Relaxed structures: Fm-3m LaSe(100) on Pnma CoB(001)

5 cells of LaSe(100) on 6 of CoB(001), with [001] along [010]; the film is strained by +0.7% and +0.0% in the plane and +0.1% along its normal. The learned potential PET-MAD placed the film on the substrate, for up to three pairs of terminations. DFT then relaxed up to 6 Å on each side of the interface, with the rest of the substrate held and the rest of the film rigid, and the same atoms of each slab alone.

The interface (72 B, 72 Co, 20 La and 20 Se atoms), relaxed in r2SCAN+rVV10:
184
Lattice="-6.082 0 0 -3.041 -15.3171 0 0 0 35.84" pbc="T T F"
Co -6.843 -11.715 6.827
Co -3.802 -11.715 6.827
B -5.322 -10.444 6.819
B -2.281 -10.444 6.819
Co -6.843 -6.609 6.827
Co -3.802 -6.609 6.827
B -5.322 -5.338 6.819
B -2.281 -5.338 6.819
Co -3.802 -1.504 6.827
Co -0.761 -1.504 6.827
B -5.322 -0.232 6.819
B -2.281 -0.232 6.819
B -6.844 -14.97 7.428
B -3.803 -14.97 7.428
B -6.844 -9.864 7.428
B -3.803 -9.864 7.428
B -6.844 -4.758 7.428
B -3.803 -4.758 7.428
Co -8.364 -13.688 7.69
Co -5.323 -13.688 7.69
Co -5.323 -8.582 7.69
Co -2.283 -8.582 7.69
Co -5.323 -3.476 7.69
Co -2.283 -3.476 7.69
B -6.843 -12.567 8.645
B -3.802 -12.567 8.645
B -6.843 -7.461 8.645
B -3.802 -7.461 8.645
B -3.802 -2.356 8.645
B -0.761 -2.356 8.645
Co -5.322 -11.176 8.698
Co -2.281 -11.176 8.698
Co -5.322 -6.07 8.698
Co -2.281 -6.07 8.698
Co -5.322 -0.964 8.698
Co -2.281 -0.964 8.698
Co -6.843 -14.39 9.613
Co -3.803 -14.39 9.613
B -8.363 -12.969 9.614
B -5.322 -12.969 9.614
Co -6.843 -9.285 9.613
Co -3.803 -9.285 9.613
B -5.322 -7.863 9.614
B -2.281 -7.863 9.614
Co -6.843 -4.179 9.613
Co -3.803 -4.179 9.613
B -5.322 -2.757 9.614
B -2.281 -2.757 9.614
Co -6.842 -11.843 10.594
Co -3.801 -11.843 10.594
B -5.322 -10.377 10.574
B -2.281 -10.377 10.574
Co -6.842 -6.738 10.594
Co -3.801 -6.738 10.594
B -5.322 -5.272 10.574
B -2.281 -5.272 10.574
Co -3.801 -1.632 10.594
Co -0.76 -1.632 10.594
B -5.322 -0.166 10.574
B -2.281 -0.166 10.574
B -6.842 -15.151 11.539
B -3.801 -15.151 11.539
Co -8.363 -13.668 11.546
Co -5.322 -13.668 11.546
B -6.842 -10.046 11.539
B -3.801 -10.046 11.539
Co -5.322 -8.563 11.546
Co -2.281 -8.563 11.546
B -6.842 -4.94 11.539
B -3.801 -4.94 11.539
Co -5.322 -3.457 11.546
Co -2.281 -3.457 11.546
B -6.842 -12.598 12.505
B -3.801 -12.598 12.505
Co -5.322 -11.116 12.498
Co -2.281 -11.116 12.498
B -6.842 -7.493 12.505
B -3.801 -7.493 12.505
Co -5.322 -6.01 12.498
Co -2.281 -6.01 12.498
B -3.801 -2.387 12.505
B -0.76 -2.387 12.505
Co -5.322 -0.904 12.498
Co -2.281 -0.904 12.498
Co -6.842 -14.406 13.474
Co -3.801 -14.414 13.469
B -8.366 -12.931 13.475
B -5.319 -12.931 13.475
Co -6.842 -9.309 13.452
Co -3.801 -9.288 13.469
B -5.328 -7.818 13.48
B -2.275 -7.818 13.48
Co -6.842 -4.21 13.473
Co -3.801 -4.194 13.497
B -5.329 -2.724 13.486
B -2.274 -2.724 13.486
Co -6.843 -11.857 14.439
Co -3.801 -11.847 14.432
B -5.33 -10.4 14.424
B -2.273 -10.4 14.424
Co -0.76 -1.618 14.45
B -5.327 -0.188 14.438
B -2.275 -0.188 14.437
Co -3.801 -6.756 14.463
Co -6.842 -6.726 14.461
B -5.326 -5.304 14.467
B -2.277 -5.304 14.467
Co -3.801 -1.646 14.454
B -6.842 -15.141 15.376
B -3.801 -15.1 15.429
Co -8.396 -13.7 15.383
Co -5.289 -13.7 15.382
B -6.843 -10.036 15.403
B -3.801 -10.017 15.355
Co -5.387 -8.602 15.368
Co -2.216 -8.602 15.367
B -3.801 -4.937 15.413
Co -5.393 -3.494 15.393
Co -2.209 -3.494 15.393
B -6.842 -4.917 15.459
Co -5.319 -11.083 16.375
Co -2.284 -11.083 16.376
Co -5.332 -0.829 16.412
Co -2.272 -0.829 16.411
B -6.843 -12.41 16.517
B -3.801 -12.418 16.463
B -6.842 -7.37 16.515
Co -5.325 -5.971 16.456
Co -2.278 -5.971 16.456
B -0.761 -2.222 16.481
B -3.802 -7.283 16.579
B -3.802 -2.132 16.553
Co -3.801 -9.172 17.138
Co -6.842 -14.259 17.213
B -8.365 -12.896 17.214
B -5.32 -12.895 17.215
B -5.317 -7.86 17.233
B -2.286 -7.859 17.232
Co -3.802 -3.989 17.187
B -5.319 -2.674 17.246
B -2.285 -2.674 17.246
Co -3.802 -14.184 17.425
Co -6.843 -9.209 17.377
Co -6.843 -3.982 17.458
La -3.804 -10.366 19.161
La -0.762 -1.194 19.271
La -6.845 -7.156 19.479
La -3.803 -4.246 19.509
La -6.844 -13.375 19.595
Se -6.845 -10.208 19.823
Se -3.803 -13.5 19.924
Se -6.844 -4.19 19.935
Se -3.804 -7.249 20.121
Se -3.803 -1.17 20.064
Se -6.846 -13.369 22.835
Se -3.805 -10.343 22.796
Se -6.846 -7.241 22.819
Se -3.805 -4.196 22.841
Se -0.764 -1.134 22.812
La -3.805 -13.401 22.93
La -6.846 -10.29 22.87
La -6.846 -4.179 22.933
La -3.805 -7.276 22.975
La -3.805 -1.13 22.95
Se -3.806 -13.385 25.926
Se -6.847 -10.322 25.926
Se -3.806 -7.258 25.926
Se -6.847 -4.195 25.926
Se -3.806 -1.131 25.926
La -6.846 -13.384 25.972
La -3.805 -10.321 25.972
La -6.846 -7.257 25.972
La -3.805 -4.194 25.972
La -0.764 -1.131 25.972
La -3.809 -13.38 28.823
La -6.85 -10.317 28.823
La -3.809 -7.253 28.823
La -6.85 -4.19 28.823
La -3.809 -1.126 28.823
Se -6.849 -13.38 29.116
Se -3.808 -10.317 29.116
Se -6.849 -7.253 29.116
Se -3.808 -4.19 29.116
Se -0.767 -1.126 29.116

The strained slab of Fm-3m LaSe(100) alone (20 La and 20 Se atoms), relaxed in r2SCAN+rVV10:
40
Lattice="-6.082 0 0 -3.041 -15.3171 0 0 0 22.4" pbc="T T F"
Se -3.811 -13.374 6.492
Se -6.852 -10.31 6.492
Se -3.811 -7.247 6.492
Se -6.852 -4.184 6.492
Se -3.811 -1.12 6.492
La -6.852 -13.374 6.809
La -3.811 -10.311 6.809
La -6.851 -7.247 6.809
La -3.811 -4.184 6.809
La -0.77 -1.12 6.809
La -3.809 -13.376 9.629
La -6.85 -10.313 9.629
La -3.809 -7.249 9.629
La -6.85 -4.186 9.629
La -3.809 -1.123 9.629
Se -6.85 -13.376 9.725
Se -3.809 -10.313 9.725
Se -6.85 -7.249 9.725
Se -3.809 -4.186 9.725
Se -0.768 -1.123 9.725
La -6.849 -13.377 12.732
Se -3.809 -13.378 12.686
Se -6.85 -10.315 12.686
La -3.808 -10.314 12.732
La -6.849 -7.25 12.732
Se -3.809 -7.251 12.686
Se -6.85 -4.188 12.686
La -3.808 -4.187 12.732
Se -3.809 -1.124 12.686
La -0.767 -1.124 12.732
La -3.812 -13.373 15.583
La -6.853 -10.31 15.583
La -3.812 -7.246 15.583
La -6.853 -4.183 15.583
La -3.812 -1.119 15.583
Se -6.852 -13.373 15.876
Se -3.811 -10.31 15.876
Se -6.852 -7.246 15.876
Se -3.811 -4.183 15.876
Se -0.77 -1.119 15.876

The interface (72 B, 72 Co, 20 La and 20 Se atoms), relaxed in r2SCAN+rVV10:
184
Lattice="-6.082 0 0 -3.041 -15.3171 0 0 0 35.84" pbc="T T F"
Co -6.845 -14.278 6.805
Co -3.804 -14.278 6.805
B -8.363 -12.925 6.821
B -5.322 -12.925 6.821
Co -6.845 -9.172 6.805
Co -3.804 -9.172 6.805
B -5.322 -7.819 6.821
B -2.281 -7.819 6.821
Co -6.845 -4.066 6.805
Co -3.804 -4.066 6.805
B -5.322 -2.713 6.821
B -2.281 -2.713 6.821
Co -6.842 -11.883 7.57
Co -3.801 -11.883 7.57
B -5.322 -10.416 7.584
B -2.281 -10.416 7.584
Co -6.842 -6.777 7.57
Co -3.801 -6.777 7.57
B -5.322 -5.311 7.584
B -2.281 -5.311 7.584
Co -3.801 -1.672 7.57
Co -0.76 -1.672 7.57
B -5.322 -0.205 7.584
B -2.281 -0.205 7.584
B -6.843 -15.185 8.578
B -3.802 -15.185 8.578
B -6.843 -10.08 8.578
B -3.802 -10.08 8.578
B -6.843 -4.974 8.578
B -3.802 -4.974 8.578
Co -8.364 -13.702 8.664
Co -5.323 -13.702 8.664
Co -5.323 -8.596 8.664
Co -2.282 -8.596 8.664
Co -5.323 -3.491 8.664
Co -2.282 -3.491 8.664
B -6.843 -12.588 9.571
B -3.801 -12.588 9.571
Co -5.322 -11.124 9.572
Co -2.281 -11.124 9.572
B -6.842 -7.482 9.571
B -3.801 -7.482 9.571
Co -5.322 -6.018 9.572
Co -2.281 -6.018 9.572
B -3.801 -2.376 9.571
B -0.76 -2.376 9.571
Co -5.322 -0.913 9.572
Co -2.281 -0.913 9.572
Co -6.843 -14.41 10.544
Co -3.802 -14.41 10.544
B -8.362 -12.933 10.539
B -5.321 -12.933 10.539
Co -6.843 -9.304 10.544
Co -3.802 -9.304 10.544
B -5.321 -7.827 10.539
B -2.28 -7.827 10.539
Co -6.843 -4.198 10.544
Co -3.802 -4.198 10.544
B -5.321 -2.721 10.539
B -2.28 -2.721 10.539
Co -6.842 -11.86 11.489
Co -3.801 -11.86 11.489
B -5.322 -10.377 11.496
B -2.281 -10.377 11.496
Co -6.842 -6.754 11.489
Co -3.801 -6.754 11.489
B -5.322 -5.272 11.496
B -2.281 -5.272 11.496
Co -3.801 -1.649 11.489
Co -0.76 -1.649 11.489
B -5.322 -0.166 11.496
B -2.281 -0.166 11.496
B -6.842 -15.151 12.471
B -3.801 -15.151 12.471
Co -8.363 -13.668 12.478
Co -5.322 -13.668 12.478
B -6.842 -10.046 12.471
B -3.801 -10.046 12.471
Co -5.322 -8.563 12.478
Co -2.281 -8.563 12.478
B -6.842 -4.94 12.471
B -3.801 -4.94 12.471
Co -5.322 -3.457 12.478
Co -2.281 -3.457 12.478
B -6.841 -12.612 13.398
B -3.802 -12.607 13.421
Co -5.317 -11.115 13.421
Co -2.281 -11.108 13.402
B -6.846 -7.492 13.43
B -3.799 -7.487 13.423
Co -5.326 -6.007 13.421
Co -2.277 -5.996 13.438
B -3.799 -2.382 13.436
B -0.764 -2.38 13.445
Co -5.323 -0.887 13.418
Co -2.28 -0.889 13.442
Co -6.854 -14.417 14.427
B -8.344 -12.948 14.373
B -5.339 -12.928 14.41
Co -6.858 -9.33 14.405
Co -3.785 -9.288 14.436
B -5.347 -7.85 14.383
B -2.262 -7.816 14.408
Co -6.843 -4.199 14.448
Co -3.803 -4.202 14.433
B -5.322 -2.727 14.387
B -2.281 -2.707 14.429
Co -3.797 -14.393 14.47
Co -6.893 -11.835 15.295
Co -3.726 -11.839 15.285
B -5.313 -10.352 15.326
Co -3.843 -6.767 15.313
Co -0.699 -1.582 15.33
B -2.305 -10.344 15.412
Co -6.804 -6.702 15.35
B -5.314 -5.26 15.437
B -2.283 -5.213 15.394
Co -3.86 -1.603 15.353
B -2.276 -0.1 15.383
B -5.348 -0.105 15.471
B -6.848 -15.17 16.426
Co -5.479 -13.613 16.393
B -6.86 -10.174 16.431
Co -5.46 -8.621 16.377
Co -2.137 -8.563 16.407
B -6.848 -4.923 16.445
B -3.802 -4.918 16.427
Co -5.303 -3.465 16.398
Co -2.299 -3.413 16.398
B -3.813 -14.901 16.526
Co -8.212 -13.621 16.466
B -3.801 -9.797 16.481
B -3.816 -12.782 17.022
B -3.812 -7.804 17.02
Co -5.173 -11.246 17.088
B -0.755 -2.431 17.113
B -6.863 -12.252 17.216
B -6.815 -7.428 17.175
Co -2.364 -6.213 17.156
B -3.82 -2.344 17.161
Co -2.218 -1.037 17.159
Co -2.492 -11.157 17.346
Co -5.195 -6.229 17.337
Co -5.428 -0.984 17.399
La -5.391 -3.908 19.233
La -5.496 -10.045 19.267
La -8.505 -13.236 19.457
La -2.378 -0.908 19.512
La -2.395 -6.947 19.571
Se -2.444 -10.171 19.791
Se -5.414 -6.92 19.909
Se -5.411 -0.905 19.893
Se -5.476 -13.184 20.091
Se -2.366 -3.934 20.062
Se -8.487 -13.185 22.785
Se -5.443 -10.085 22.764
Se -2.39 -7.058 22.789
Se -5.426 -3.97 22.78
Se -2.389 -0.913 22.81
La -2.403 -10.133 22.875
La -5.432 -7.02 22.922
La -5.431 -0.927 22.923
La -5.445 -13.154 22.969
La -2.386 -3.98 22.958
La -8.477 -13.171 25.949
Se -5.437 -13.172 25.903
La -5.436 -10.107 25.949
Se -2.396 -10.108 25.903
Se -5.437 -7.045 25.903
La -2.395 -7.044 25.949
La -5.436 -3.981 25.949
Se -2.396 -3.981 25.903
Se -5.437 -0.918 25.903
La -2.395 -0.917 25.949
La -5.44 -13.166 28.8
La -2.399 -10.103 28.8
La -5.44 -7.04 28.8
La -2.399 -3.976 28.8
La -5.44 -0.913 28.8
Se -8.48 -13.167 29.093
Se -5.439 -10.103 29.093
Se -2.398 -7.04 29.093
Se -5.439 -3.976 29.093
Se -2.398 -0.913 29.093
